Relaxed point defects in HfTi4N6 (Cmcm)

Each is one defect in a periodic cell, named by the atoms that it adds and removes. Nearby atoms may have rearranged, and its site needn't be the most stable one. Unless it was free, the lattice is the bulk crystal's, which may come from another functional.

Si in place of one N atom (Hf10N59SiTi40), relaxed in r2SCAN:
110
Lattice="-7.4059 -4.9146 0 7.4059 -4.9146 0 0 0 15.1678" pbc="T T T"
N -4.45 -4.93 0.01
N -1.485 -4.937 0.021
N 1.485 -4.937 0.021
N 4.45 -4.93 0.01
N 0 -0.006 0.003
Ti -1.475 -8.506 0.69
Ti 1.475 -8.506 0.69
Ti -2.964 -3.604 0.692
Ti 0 -3.572 0.707
Ti 2.964 -3.604 0.692
N -2.959 -7.187 1.297
N 0 -7.188 1.277
N 2.959 -7.187 1.297
N -1.488 -2.279 1.312
N 1.488 -2.279 1.312
Ti -4.437 -5.925 2.042
Ti -1.481 -5.909 1.998
Ti 1.481 -5.909 1.998
Ti 4.437 -5.925 2.042
Ti 0 -0.996 2.017
N -5.924 -4.51 2.471
N -2.975 -4.52 2.485
N 0 -4.523 2.481
N 2.975 -4.52 2.485
N 5.924 -4.51 2.471
Hf 0 -8.338 3.78
N -4.444 -6.789 3.787
N -1.479 -6.785 3.78
N 1.479 -6.785 3.78
N 4.444 -6.789 3.787
Hf -1.486 -3.452 3.777
Hf 1.486 -3.452 3.777
Hf -4.452 -3.434 3.787
Hf 4.452 -3.434 3.787
N 0 -1.875 3.778
N -5.934 -4.503 5.098
N -2.974 -4.513 5.081
N 0 -4.52 5.078
N 2.974 -4.513 5.081
N 5.934 -4.503 5.098
Ti -4.448 -5.911 5.55
Ti 4.448 -5.911 5.55
Ti 0 -1.007 5.51
Ti -1.49 -5.907 5.556
Ti 1.49 -5.907 5.556
N -2.955 -7.188 6.269
N 0 -7.175 6.294
N 2.955 -7.188 6.269
N -1.482 -2.272 6.253
N 1.482 -2.272 6.253
Ti 0 -3.572 6.847
Ti -1.498 -8.509 6.895
Ti 1.498 -8.509 6.895
Ti -2.949 -3.592 6.863
Ti 2.949 -3.592 6.863
N -1.484 -4.939 7.539
N 1.484 -4.939 7.539
N 0 -9.827 7.573
N -4.442 -4.925 7.562
N 4.442 -4.925 7.562
Ti -3.01 -6.272 8.244
Ti 0 -6.298 8.156
Ti 3.01 -6.272 8.244
Ti -1.452 -1.339 8.246
Ti 1.452 -1.339 8.246
N 0 -2.687 8.796
N -1.466 -7.53 8.907
N 1.466 -7.53 8.907
N -2.977 -2.641 8.85
N 2.977 -2.641 8.85
Ti -1.579 -3.952 9.357
Ti 1.579 -3.952 9.357
Ti 0 -8.796 9.581
Ti -4.442 -3.953 9.553
Ti 4.442 -3.953 9.553
N -5.922 -5.322 10.047
N 5.922 -5.322 10.047
N -2.958 -5.345 10.063
N 2.958 -5.345 10.063
Hf -1.581 -6.54 11.32
Hf 1.581 -6.54 11.32
Si 0 -4.081 11.251
N 0 -8 11.365
Hf -4.482 -6.398 11.366
Hf 4.482 -6.398 11.366
N -4.377 -3.087 11.378
N 4.377 -3.087 11.378
N -1.366 -3.047 11.385
N 1.366 -3.047 11.385
Hf 0 -1.28 11.386
N 0 -5.29 12.507
N -5.913 -5.323 12.699
N -2.978 -5.349 12.677
N 2.978 -5.349 12.677
N 5.913 -5.323 12.699
Ti 0 -8.816 13.21
Ti -4.449 -3.951 13.154
Ti 4.449 -3.951 13.154
Ti -1.585 -3.987 13.353
Ti 1.585 -3.987 13.353
N -1.485 -7.559 13.855
N 1.485 -7.559 13.855
N -2.967 -2.659 13.884
N 0 -2.688 13.944
N 2.967 -2.659 13.884
Ti -2.985 -6.295 14.489
Ti 2.985 -6.295 14.489
Ti 0 -6.238 14.48
Ti -1.466 -1.339 14.504
Ti 1.466 -1.339 14.504
